Relaxed surfaces of Ta2C (Pbcn)

Miller indices refer to the conventional cell with roughly a = 4.9 Å, b = 6.2 Å, c = 5.4 Å. A slab's termination, or an adsorbate's site, needn't be the most stable one. Unless it was free, the lattice is the bulk crystal's, which may come from another functional.

A (111) slab (12 C and 24 Ta atoms), relaxed in r2SCAN:
36
Lattice="7.2893 0 0 3.3095 7.228 0 0 0 24.035" pbc="T T F"
Ta 3.83 4.431 7.664
Ta 8.153 4.066 8.167
C 7.961 1.936 8.355
Ta 5.835 2.178 8.44
C 9.614 5.654 8.354
Ta 2.779 1.867 8.773
Ta 3.839 7.136 9.079
C 5.976 7.023 9.202
C 4.293 3.382 9.327
Ta 8.114 6.864 9.464
Ta 5.87 4.915 9.713
Ta 2.796 4.566 10.356
Ta 7.836 2.665 10.615
Ta 4.783 2.343 11.119
Ta 2.488 0.336 11.423
C 4.651 0.18 11.572
C 6.31 3.833 11.604
Ta 6.795 0.054 11.819
Ta 7.784 5.351 12.216
C 0.979 1.573 12.431
C 2.638 5.226 12.463
Ta 4.802 5.07 12.612
Ta 2.507 3.063 12.916
Ta 6.742 2.741 13.42
Ta 4.493 0.84 13.679
Ta 1.419 0.49 14.322
Ta 9.774 5.77 14.571
C 2.996 2.024 14.708
C 4.623 5.611 14.833
Ta 6.76 5.498 14.956
Ta 4.51 3.539 15.262
Ta 8.744 3.228 15.595
C 6.617 3.47 15.68
C 8.274 6.98 15.681
Ta 6.425 1.34 15.868
Ta 3.459 0.975 16.371

A (111) slab with H added as an adsorbate (12 C, 1 H and 24 Ta atoms), relaxed in r2SCAN with the first 18 atoms held:
37
Lattice="7.2893 0 0 3.3095 7.228 0 0 0 24.035" pbc="T T F"
Ta 3.83 4.431 6.414
Ta 8.153 4.066 6.917
C 7.961 1.936 7.105
C 9.614 5.654 7.104
Ta 5.835 2.178 7.19
Ta 2.779 1.867 7.523
Ta 3.839 7.136 7.829
C 5.976 7.023 7.952
C 4.293 3.382 8.077
Ta 8.114 6.864 8.214
Ta 5.87 4.915 8.463
Ta 2.796 4.566 9.106
Ta 7.836 2.665 9.365
Ta 4.783 2.343 9.869
Ta 2.488 0.336 10.173
C 4.651 0.18 10.322
C 6.31 3.833 10.354
Ta 6.795 0.054 10.569
Ta 7.788 5.351 10.969
C 0.98 1.575 11.18
C 2.638 5.228 11.214
Ta 4.804 5.071 11.362
Ta 2.501 3.068 11.669
Ta 6.738 2.738 12.164
Ta 4.487 0.832 12.425
Ta 1.43 0.494 13.056
Ta 9.785 5.754 13.332
C 3.004 2.039 13.448
C 4.637 5.63 13.591
Ta 6.776 5.505 13.719
Ta 4.536 3.552 13.966
Ta 1.476 3.196 14.44
C 6.638 3.471 14.433
C 8.297 6.961 14.44
Ta 6.41 1.334 14.593
Ta 3.455 1.015 15.119
H 2.192 2.313 16.003

A (111) slab with H added as an adsorbate (12 C, 1 H and 24 Ta atoms), relaxed in r2SCAN with the first 18 atoms held:
37
Lattice="7.2893 0 0 3.3095 7.228 0 0 0 24.035" pbc="T T F"
Ta 3.83 4.431 6.414
Ta 8.153 4.066 6.917
C 7.961 1.936 7.105
C 9.614 5.654 7.104
Ta 5.835 2.178 7.19
Ta 2.779 1.867 7.523
Ta 3.839 7.136 7.829
C 5.976 7.023 7.952
C 4.293 3.382 8.077
Ta 8.114 6.864 8.214
Ta 5.87 4.915 8.463
Ta 2.796 4.566 9.106
Ta 7.836 2.665 9.365
Ta 4.783 2.343 9.869
Ta 2.488 0.336 10.173
C 4.651 0.18 10.322
C 6.31 3.833 10.354
Ta 6.795 0.054 10.569
Ta 7.789 5.349 10.967
C 0.98 1.573 11.18
C 2.635 5.228 11.228
Ta 4.796 5.061 11.367
Ta 2.506 3.063 11.674
Ta 6.739 2.735 12.155
Ta 4.495 0.831 12.43
Ta 1.418 0.483 13.062
Ta 9.776 5.736 13.351
C 3.001 2.013 13.475
C 4.646 5.614 13.575
Ta 6.767 5.478 13.706
Ta 4.508 3.533 14.054
Ta 8.713 3.194 14.345
C 6.606 3.439 14.414
C 8.271 6.947 14.438
Ta 6.399 1.315 14.608
H 2.861 4.414 14.859
Ta 3.454 0.928 15.121

A (111) slab with Cl added as an adsorbate (12 C, 1 Cl and 24 Ta atoms), relaxed in r2SCAN with the first 18 atoms held:
37
Lattice="7.2893 0 0 3.3095 7.228 0 0 0 24.035" pbc="T T F"
Ta 3.83 4.431 6.414
Ta 8.153 4.066 6.917
C 7.961 1.936 7.105
C 9.614 5.654 7.104
Ta 5.835 2.178 7.19
Ta 2.779 1.867 7.523
Ta 3.839 7.136 7.829
C 5.976 7.023 7.952
C 4.293 3.382 8.077
Ta 8.114 6.864 8.214
Ta 5.87 4.915 8.463
Ta 2.796 4.566 9.106
Ta 7.836 2.665 9.365
Ta 4.783 2.343 9.869
Ta 2.488 0.336 10.173
C 4.651 0.18 10.322
C 6.31 3.833 10.354
Ta 6.795 0.054 10.569
Ta 7.789 5.35 10.964
C 0.982 1.577 11.183
C 2.638 5.227 11.211
Ta 4.803 5.071 11.361
Ta 2.499 3.066 11.682
Ta 6.738 2.742 12.16
Ta 4.471 0.832 12.422
Ta 1.436 0.501 13.054
Ta 9.787 5.752 13.325
C 2.991 2.041 13.488
C 4.638 5.638 13.589
Ta 6.781 5.508 13.71
Ta 4.544 3.552 13.931
C 6.64 3.477 14.417
C 8.311 6.94 14.434
Ta 8.746 3.219 14.464
Ta 6.397 1.331 14.563
Ta 3.504 0.983 15.141
Cl 2.106 2.268 16.776

A (111) slab with Cl added as an adsorbate (12 C, 1 Cl and 24 Ta atoms), relaxed in r2SCAN with the first 18 atoms held:
37
Lattice="7.2893 0 0 3.3095 7.228 0 0 0 24.035" pbc="T T F"
Ta 3.83 4.431 6.414
Ta 8.153 4.066 6.917
C 7.961 1.936 7.105
C 9.614 5.654 7.104
Ta 5.835 2.178 7.19
Ta 2.779 1.867 7.523
Ta 3.839 7.136 7.829
C 5.976 7.023 7.952
C 4.293 3.382 8.077
Ta 8.114 6.864 8.214
Ta 5.87 4.915 8.463
Ta 2.796 4.566 9.106
Ta 7.836 2.665 9.365
Ta 4.783 2.343 9.869
Ta 2.488 0.336 10.173
C 4.651 0.18 10.322
C 6.31 3.833 10.354
Ta 6.795 0.054 10.569
Ta 7.786 5.351 10.978
C 0.977 1.582 11.172
C 2.639 5.226 11.216
Ta 4.803 5.067 11.365
Ta 2.502 3.062 11.68
Ta 6.737 2.743 12.182
Ta 4.503 0.844 12.427
Ta 1.422 0.485 13.016
Ta 9.783 5.78 13.329
C 2.988 2.012 13.471
C 4.63 5.626 13.592
Ta 6.77 5.515 13.718
Ta 4.523 3.54 13.981
Ta 8.732 3.243 14.342
C 6.613 3.487 14.413
C 8.318 7.002 14.422
Ta 6.442 1.349 14.709
Ta 3.489 0.98 15.135
Cl 1.323 1.639 16.483

A (111) slab with Cl added as an adsorbate (12 C, 1 Cl and 24 Ta atoms), relaxed in r2SCAN with the first 18 atoms held:
37
Lattice="7.2893 0 0 3.3095 7.228 0 0 0 24.035" pbc="T T F"
Ta 3.83 4.431 6.414
Ta 8.153 4.066 6.917
C 7.961 1.936 7.105
C 9.614 5.654 7.104
Ta 5.835 2.178 7.19
Ta 2.779 1.867 7.523
Ta 3.839 7.136 7.829
C 5.976 7.023 7.952
C 4.293 3.382 8.077
Ta 8.114 6.864 8.214
Ta 5.87 4.915 8.463
Ta 2.796 4.566 9.106
Ta 7.836 2.665 9.365
Ta 4.783 2.343 9.869
Ta 2.488 0.336 10.173
C 4.651 0.18 10.322
C 6.31 3.833 10.354
Ta 6.795 0.054 10.569
Ta 7.784 5.351 10.965
C 0.983 1.575 11.181
C 2.64 5.225 11.205
Ta 4.805 5.069 11.362
Ta 2.511 3.063 11.673
Ta 6.742 2.739 12.174
Ta 4.482 0.841 12.435
Ta 1.44 0.499 13.06
Ta 9.782 5.765 13.31
C 2.995 2.015 13.503
C 4.62 5.626 13.58
Ta 6.757 5.516 13.706
Ta 4.517 3.542 13.984
Ta 8.741 3.267 14.307
C 6.62 3.483 14.418
C 8.314 6.963 14.409
Ta 6.416 1.342 14.598
Ta 3.531 0.928 15.218
Cl 2.967 0.874 17.465
